Relaxed structures from a DFT study of CH2CCH2 adsorbed on Si-terminated IrSi(011) (axes b < a < c)

They can include metastable forms and reference structures, such as a clean host or a free molecule. Learned potentials proposed many of the starting structures, and made any amorphous part.

A slab (C3H4Ir48Si48), relaxed in rev-vdW-DF2 with the first 48 atoms held:
103
Lattice="13.176 0 0 -5.5698 11.9409 0 0 0 22.5" pbc="T T F"
Si 6.923 2.416 6
Si -0.296 2.818 6
Si 2.237 5.401 6
Si 8.194 5.803 6
Si -2.449 8.386 6
Si 3.507 8.788 6
Si 6.04 11.371 6
Si -1.179 11.774 6
Ir 0.398 0.6 6.788
Ir 4.62 2.107 6.788
Ir 8.888 3.585 6.788
Ir -0.066 5.092 6.788
Ir 4.201 6.571 6.788
Ir 8.423 8.078 6.788
Ir -0.485 9.556 6.788
Ir 3.737 11.063 6.788
Ir 6.696 0.194 7.05
Ir 10.963 1.672 7.05
Ir 2.009 3.179 7.05
Ir 6.277 4.657 7.05
Ir -2.677 6.164 7.05
Ir 1.59 7.643 7.05
Ir 5.812 9.15 7.05
Ir -3.096 10.628 7.05
Si 2.703 0.961 7.837
Si 8.66 1.364 7.837
Si 11.193 3.947 7.837
Si 3.973 4.349 7.837
Si 6.506 6.932 7.837
Si -0.713 7.334 7.837
Si 1.82 9.917 7.837
Si 7.777 10.319 7.837
Si 12.434 0.724 8.916
Si 5.215 1.126 8.916
Si 7.747 3.709 8.916
Si 0.528 4.111 8.916
Si 3.061 6.694 8.916
Si 9.018 7.096 8.916
Si -1.625 9.68 8.916
Si 4.331 10.082 8.916
Ir 10.131 0.415 9.704
Ir 1.222 1.894 9.704
Ir 5.444 3.401 9.704
Ir 9.712 4.879 9.704
Ir 0.758 6.386 9.704
Ir 5.025 7.864 9.704
Ir -3.929 9.371 9.704
Ir 0.339 10.849 9.704
Ir 7.521 1.503 9.906
Ir -1.372 2.976 9.915
Ir 7.12 5.957 9.905
Ir -1.849 7.475 9.911
Ir 2.425 8.941 9.912
Ir 6.638 10.453 9.909
Ir -2.263 11.921 9.91
Ir 2.836 4.493 9.958
Si 3.515 2.275 10.697
Si 9.502 2.65 10.729
Si -1.181 5.261 10.726
Si 4.859 5.625 10.706
Si 7.315 8.241 10.745
Si 0.137 8.612 10.747
Si 2.632 11.221 10.73
Si -4.548 11.597 10.737
Si 0.126 2.084 11.899
Si 6.101 2.49 11.893
Si 8.581 5.109 11.881
Si 1.42 5.49 11.853
Si 3.905 8.101 11.885
Si -3.244 8.446 11.888
Si -0.794 11.049 11.874
Si 5.246 11.419 11.879
Ir 6.822 0.267 12.542
Ir 10.973 1.825 12.561
Ir 2.103 3.285 12.636
Ir 6.278 4.796 12.586
Ir -2.538 6.231 12.58
Ir 1.605 7.801 12.606
Ir 5.951 9.21 12.6
Ir -3.097 10.769 12.595
Ir 4.156 1.31 12.695
Ir 3.674 5.822 12.69
Ir 8.358 2.856 12.787
Ir -0.509 4.31 12.775
Ir 7.988 7.291 12.796
Ir -1.002 8.824 12.808
Ir 3.298 10.289 12.798
Ir 7.478 11.8 12.762
Si 9.085 0.627 13.394
Si 10.336 4.014 13.397
Si -0.287 6.586 13.414
Si 5.637 6.975 13.403
Si 8.207 9.567 13.421
Si 0.97 9.999 13.412
Si 1.884 0.975 13.572
Si 4.434 3.565 13.581
C 2.232 3.117 14.656
H 0.466 2.021 15.172
C 1.564 1.98 15.251
C 3.421 3.715 15.27
H 3.335 4.813 15.354
H 1.9 1.641 16.241
H 3.748 3.272 16.223

A slab (C3H4Ir48Si48), relaxed in rev-vdW-DF2 with the first 48 atoms held:
103
Lattice="13.176 0 0 -5.5698 11.9409 0 0 0 22.5" pbc="T T F"
Si 6.923 2.416 6
Si -0.296 2.818 6
Si 2.237 5.401 6
Si 8.194 5.803 6
Si -2.449 8.386 6
Si 3.507 8.788 6
Si 6.04 11.371 6
Si -1.179 11.774 6
Ir 0.398 0.6 6.788
Ir 4.62 2.107 6.788
Ir 8.888 3.585 6.788
Ir -0.066 5.092 6.788
Ir 4.201 6.571 6.788
Ir 8.423 8.078 6.788
Ir -0.485 9.556 6.788
Ir 3.737 11.063 6.788
Ir 6.696 0.194 7.05
Ir 10.963 1.672 7.05
Ir 2.009 3.179 7.05
Ir 6.277 4.657 7.05
Ir -2.677 6.164 7.05
Ir 1.59 7.643 7.05
Ir 5.812 9.15 7.05
Ir -3.096 10.628 7.05
Si 2.703 0.961 7.837
Si 8.66 1.364 7.837
Si 11.193 3.947 7.837
Si 3.973 4.349 7.837
Si 6.506 6.932 7.837
Si -0.713 7.334 7.837
Si 1.82 9.917 7.837
Si 7.777 10.319 7.837
Si 12.434 0.724 8.916
Si 5.215 1.126 8.916
Si 7.747 3.709 8.916
Si 0.528 4.111 8.916
Si 3.061 6.694 8.916
Si 9.018 7.096 8.916
Si -1.625 9.68 8.916
Si 4.331 10.082 8.916
Ir 10.131 0.415 9.704
Ir 1.222 1.894 9.704
Ir 5.444 3.401 9.704
Ir 9.712 4.879 9.704
Ir 0.758 6.386 9.704
Ir 5.025 7.864 9.704
Ir -3.929 9.371 9.704
Ir 0.339 10.849 9.704
Ir 7.52 1.489 9.927
Ir -1.377 2.985 9.918
Ir 2.831 4.481 9.91
Ir 7.118 5.958 9.905
Ir 2.451 8.954 9.857
Ir 6.634 10.453 9.909
Ir -2.257 11.929 9.893
Ir -1.834 7.505 10.004
Si 0.168 8.656 10.629
Si 3.515 2.259 10.725
Si 9.508 2.642 10.736
Si 4.823 5.627 10.704
Si 7.295 8.232 10.731
Si -4.578 11.623 10.708
Si -1.189 5.248 10.789
Si 2.607 11.219 10.771
Si 0.071 2.116 11.888
Si 6.13 2.397 11.893
Si 8.594 5.068 11.896
Si 1.389 5.416 11.914
Si 3.905 8.058 11.852
Si -3.334 8.353 11.864
Si -0.757 11 11.883
Si 5.22 11.412 11.885
Ir 1.578 7.76 12.317
Ir -3.138 10.742 12.449
Ir 6.265 4.766 12.532
Ir 10.952 1.806 12.588
Ir 2.151 3.209 12.563
Ir -2.559 6.164 12.642
Ir 5.933 9.192 12.578
Ir 6.811 0.168 12.661
Ir 3.655 5.803 12.741
Ir -1.119 8.699 12.672
Ir 4.175 1.258 12.772
Ir 8.346 2.81 12.777
Ir -0.497 4.298 12.836
Ir 7.95 7.253 12.795
Ir 3.295 10.216 12.801
Ir 7.46 11.792 12.781
Si 9.07 0.572 13.424
Si 1.837 0.995 13.368
Si 4.397 3.56 13.38
Si 5.614 6.959 13.398
Si 8.163 9.557 13.393
Si 10.314 3.979 13.456
Si -0.242 6.597 13.606
Si 1.018 9.802 13.554
C -0.206 8.936 14.74
C -1.514 9.465 14.81
H -1.674 10.544 14.757
C 0.041 7.523 15.271
H -2.303 8.898 15.316
H 1.064 7.376 15.645
H -0.682 7.27 16.063

A slab (C3H4Ir48Si48), relaxed in rev-vdW-DF2 with the first 48 atoms held:
103
Lattice="13.176 0 0 -5.5698 11.9409 0 0 0 22.5" pbc="T T F"
Si 6.923 2.416 6
Si -0.296 2.818 6
Si 2.237 5.401 6
Si 8.194 5.803 6
Si -2.449 8.386 6
Si 3.507 8.788 6
Si 6.04 11.371 6
Si -1.179 11.774 6
Ir 0.398 0.6 6.788
Ir 4.62 2.107 6.788
Ir 8.888 3.585 6.788
Ir -0.066 5.092 6.788
Ir 4.201 6.571 6.788
Ir 8.423 8.078 6.788
Ir -0.485 9.556 6.788
Ir 3.737 11.063 6.788
Ir 6.696 0.194 7.05
Ir 10.963 1.672 7.05
Ir 2.009 3.179 7.05
Ir 6.277 4.657 7.05
Ir -2.677 6.164 7.05
Ir 1.59 7.643 7.05
Ir 5.812 9.15 7.05
Ir -3.096 10.628 7.05
Si 2.703 0.961 7.837
Si 8.66 1.364 7.837
Si 11.193 3.947 7.837
Si 3.973 4.349 7.837
Si 6.506 6.932 7.837
Si -0.713 7.334 7.837
Si 1.82 9.917 7.837
Si 7.777 10.319 7.837
Si 12.434 0.724 8.916
Si 5.215 1.126 8.916
Si 7.747 3.709 8.916
Si 0.528 4.111 8.916
Si 3.061 6.694 8.916
Si 9.018 7.096 8.916
Si -1.625 9.68 8.916
Si 4.331 10.082 8.916
Ir 10.131 0.415 9.704
Ir 1.222 1.894 9.704
Ir 5.444 3.401 9.704
Ir 9.712 4.879 9.704
Ir 0.758 6.386 9.704
Ir 5.025 7.864 9.704
Ir -3.929 9.371 9.704
Ir 0.339 10.849 9.704
Ir -1.356 2.978 9.881
Ir 2.832 4.485 9.907
Ir 7.113 5.953 9.905
Ir -1.853 7.47 9.901
Ir 2.421 8.944 9.911
Ir 6.634 10.453 9.909
Ir -2.262 11.925 9.91
Ir 7.537 1.539 9.981
Si 9.552 2.665 10.649
Si 3.488 2.266 10.722
Si -1.174 5.253 10.72
Si 4.808 5.638 10.728
Si 7.315 8.232 10.718
Si 0.128 8.612 10.737
Si 2.632 11.212 10.748
Si -4.559 11.598 10.72
Si 0.067 2.079 11.861
Si 6.016 2.4 11.856
Si 8.581 5.019 11.907
Si 1.415 5.44 11.882
Si 3.869 8.069 11.883
Si -3.263 8.402 11.875
Si -0.821 11.029 11.886
Si 5.189 11.388 11.904
Ir 10.903 1.792 12.425
Ir 6.788 0.178 12.526
Ir 6.235 4.767 12.535
Ir -2.555 6.178 12.528
Ir 2.115 3.219 12.566
Ir 1.566 7.774 12.579
Ir 5.941 9.179 12.555
Ir -3.129 10.747 12.565
Ir 8.221 2.708 12.685
Ir 4.13 1.284 12.778
Ir -0.524 4.26 12.759
Ir 3.649 5.819 12.783
Ir 7.973 7.236 12.761
Ir -1.043 8.786 12.782
Ir 3.289 10.257 12.806
Ir 7.44 11.778 12.757
Si 1.796 1.001 13.407
Si 4.354 3.575 13.409
Si -0.324 6.542 13.405
Si 5.64 6.963 13.381
Si 8.182 9.527 13.394
Si 0.933 9.957 13.43
Si 10.369 3.907 13.5
Si 9.102 0.588 13.594
C 8.575 2.77 14.69
H 8.867 4.856 15.097
C 9.348 3.872 15.202
C 8.648 1.436 15.308
H 7.649 1.007 15.485
H 9.28 1.358 16.206
H 9.854 3.747 16.169

A slab (C3H4Ir48Si48), relaxed in rev-vdW-DF2 with the first 48 atoms held:
103
Lattice="13.176 0 0 -5.5698 11.9409 0 0 0 22.5" pbc="T T F"
Si 6.923 2.416 6
Si -0.296 2.818 6
Si 2.237 5.401 6
Si 8.194 5.803 6
Si -2.449 8.386 6
Si 3.507 8.788 6
Si 6.04 11.371 6
Si -1.179 11.774 6
Ir 0.398 0.6 6.788
Ir 4.62 2.107 6.788
Ir 8.888 3.585 6.788
Ir -0.066 5.092 6.788
Ir 4.201 6.571 6.788
Ir 8.423 8.078 6.788
Ir -0.485 9.556 6.788
Ir 3.737 11.063 6.788
Ir 6.696 0.194 7.05
Ir 10.963 1.672 7.05
Ir 2.009 3.179 7.05
Ir 6.277 4.657 7.05
Ir -2.677 6.164 7.05
Ir 1.59 7.643 7.05
Ir 5.812 9.15 7.05
Ir -3.096 10.628 7.05
Si 2.703 0.961 7.837
Si 8.66 1.364 7.837
Si 11.193 3.947 7.837
Si 3.973 4.349 7.837
Si 6.506 6.932 7.837
Si -0.713 7.334 7.837
Si 1.82 9.917 7.837
Si 7.777 10.319 7.837
Si 12.434 0.724 8.916
Si 5.215 1.126 8.916
Si 7.747 3.709 8.916
Si 0.528 4.111 8.916
Si 3.061 6.694 8.916
Si 9.018 7.096 8.916
Si -1.625 9.68 8.916
Si 4.331 10.082 8.916
Ir 10.131 0.415 9.704
Ir 1.222 1.894 9.704
Ir 5.444 3.401 9.704
Ir 9.712 4.879 9.704
Ir 0.758 6.386 9.704
Ir 5.025 7.864 9.704
Ir -3.929 9.371 9.704
Ir 0.339 10.849 9.704
Ir -1.364 2.975 9.904
Ir 2.833 4.482 9.907
Ir 7.106 5.951 9.909
Ir -1.851 7.472 9.919
Ir 2.429 8.955 9.919
Ir 6.637 10.449 9.906
Ir -2.259 11.93 9.911
Ir 7.536 1.521 10.022
Si 3.498 2.268 10.729
Si 9.545 2.661 10.7
Si -1.172 5.254 10.716
Si 4.808 5.637 10.736
Si 7.315 8.231 10.724
Si 0.133 8.623 10.713
Si -4.56 11.602 10.722
Si 2.631 11.227 10.766
Si 5.22 11.392 11.849
Si 0.086 2.087 11.863
Si 6.058 2.45 11.858
Si 8.536 5.038 11.874
Si 1.433 5.437 11.869
Si 3.886 8.076 11.877
Si -3.272 8.411 11.874
Si -0.796 11.065 11.874
Ir 10.943 1.785 12.523
Ir 2.119 3.228 12.578
Ir 6.234 4.79 12.574
Ir -2.579 6.171 12.55
Ir 1.579 7.768 12.554
Ir 5.936 9.197 12.56
Ir -3.112 10.753 12.553
Ir 6.716 0.235 12.716
Ir 4.13 1.316 12.795
Ir 8.284 2.75 12.75
Ir -0.504 4.29 12.76
Ir 3.652 5.836 12.791
Ir 7.968 7.261 12.775
Ir -1.034 8.788 12.756
Ir 3.286 10.284 12.814
Ir 7.457 11.781 12.774
Si 10.357 3.943 13.323
Si 1.811 1.005 13.412
Si 4.355 3.597 13.414
Si -0.314 6.559 13.381
Si 5.636 6.989 13.409
Si 8.19 9.545 13.402
Si 0.958 9.918 13.369
Si 9.268 0.53 13.646
C 8.04 1.432 14.745
C 6.754 0.734 14.828
C 8.202 2.827 14.989
H 5.903 1.361 15.135
H 9.162 3.156 15.41
H 7.349 3.41 15.354
H 1.222 11.763 15.436

A slab (C3H4Ir48Si48), relaxed in rev-vdW-DF2 with the first 48 atoms held:
103
Lattice="13.176 0 0 -5.5698 11.9409 0 0 0 22.5" pbc="T T F"
Si 6.923 2.416 6
Si -0.296 2.818 6
Si 2.237 5.401 6
Si 8.194 5.803 6
Si -2.449 8.386 6
Si 3.507 8.788 6
Si 6.04 11.371 6
Si -1.179 11.774 6
Ir 0.398 0.6 6.788
Ir 4.62 2.107 6.788
Ir 8.888 3.585 6.788
Ir -0.066 5.092 6.788
Ir 4.201 6.571 6.788
Ir 8.423 8.078 6.788
Ir -0.485 9.556 6.788
Ir 3.737 11.063 6.788
Ir 6.696 0.194 7.05
Ir 10.963 1.672 7.05
Ir 2.009 3.179 7.05
Ir 6.277 4.657 7.05
Ir -2.677 6.164 7.05
Ir 1.59 7.643 7.05
Ir 5.812 9.15 7.05
Ir -3.096 10.628 7.05
Si 2.703 0.961 7.837
Si 8.66 1.364 7.837
Si 11.193 3.947 7.837
Si 3.973 4.349 7.837
Si 6.506 6.932 7.837
Si -0.713 7.334 7.837
Si 1.82 9.917 7.837
Si 7.777 10.319 7.837
Si 12.434 0.724 8.916
Si 5.215 1.126 8.916
Si 7.747 3.709 8.916
Si 0.528 4.111 8.916
Si 3.061 6.694 8.916
Si 9.018 7.096 8.916
Si -1.625 9.68 8.916
Si 4.331 10.082 8.916
Ir 10.131 0.415 9.704
Ir 1.222 1.894 9.704
Ir 5.444 3.401 9.704
Ir 9.712 4.879 9.704
Ir 0.758 6.386 9.704
Ir 5.025 7.864 9.704
Ir -3.929 9.371 9.704
Ir 0.339 10.849 9.704
Ir 7.527 1.51 9.914
Ir -1.373 2.992 9.919
Ir 2.842 4.491 9.934
Ir 7.117 5.962 9.916
Ir -1.843 7.469 9.91
Ir 2.426 8.951 9.921
Ir 6.636 10.453 9.906
Ir -2.258 11.927 9.908
Si 3.522 2.267 10.722
Si 9.505 2.658 10.743
Si 4.835 5.636 10.739
Si 7.319 8.243 10.746
Si 2.621 11.234 10.743
Si -4.538 11.6 10.719
Si -1.154 5.231 10.806
Si 0.128 8.627 10.752
Si 0.124 2.116 11.853
Si 6.12 2.506 11.893
Si 8.613 5.119 11.893
Si 1.453 5.534 11.855
Si 3.914 8.129 11.886
Si -3.228 8.469 11.883
Si -0.792 11.126 11.887
Si 5.232 11.441 11.869
Ir 6.834 0.312 12.585
Ir 10.994 1.855 12.555
Ir 2.091 3.347 12.607
Ir 6.3 4.83 12.605
Ir -2.484 6.236 12.569
Ir 1.606 7.842 12.626
Ir 5.971 9.236 12.595
Ir -3.101 10.814 12.6
Ir 7.461 11.815 12.71
Ir 4.12 1.356 12.794
Ir 8.384 2.884 12.814
Ir 3.692 5.877 12.784
Ir 8.018 7.307 12.796
Ir -1.004 8.883 12.816
Ir 3.304 10.317 12.808
Ir -0.44 4.315 13.167
Si 9.103 0.656 13.419
Si 4.401 3.622 13.407
Si -0.297 6.679 13.396
Si 5.668 7.028 13.405
Si 8.218 9.602 13.42
Si 0.971 10.048 13.418
Si 10.379 4.024 13.458
Si 1.804 1.026 13.592
C 1.107 3.353 14.434
H 1.346 5.444 15.014
C 1.159 1.996 15.112
C 0.723 4.546 15.095
H 0.209 1.649 15.55
H 1.919 2.051 15.913
H 0.159 4.463 16.032
